Relaxed crystal structures

HgMn2O4 (I41/amd), relaxed in r2SCAN+U:
{"group": "I4_1/amd", "origin": 2, "cell": {"a": 5.854, "c": 10.037}, "sites": [["Hg", "4a", 0, 0.75, 0.125], ["Mn", "8d", 0, 0, 0.5], ["O", "16h", 0, 0.4646, 0.2698]]}

ZnCo2O4 (Fd-3m), no spin, relaxed in r2SCAN+U:
{"group": "Fd-3m", "origin": 2, "cell": {"a": 8.068}, "sites": [["Zn", "8a", 0.125, 0.125, 0.125], ["Co", "16d", 0.5, 0.5, 0.5], ["O", "32e", 0.2638, 0.2638, 0.2638]]}

ZnMnRhO4 (Imma), relaxed in r2SCAN:
{"group": "Imma", "cell": {"a": 6.036, "b": 5.828, "c": 8.613}, "sites": [["Zn", "4e", 0, 0.25, 0.8883], ["Mn", "4b", 0, 0, 0.5], ["Rh", "4c", 0.25, 0.25, 0.25], ["O", "8h", 0, 0.4849, 0.2478], ["O", "8i", 0.2181, 0.25, 0.4871]]}

CdMnRhO4 (Imma), relaxed in r2SCAN:
{"group": "Imma", "cell": {"a": 6.292, "b": 5.942, "c": 8.922}, "sites": [["Cd", "4e", 0, 0.25, 0.8933], ["Mn", "4b", 0, 0, 0.5], ["Rh", "4c", 0.25, 0.25, 0.25], ["O", "8h", 0, 0.4704, 0.2578], ["O", "8i", 0.2039, 0.25, 0.4785]]}
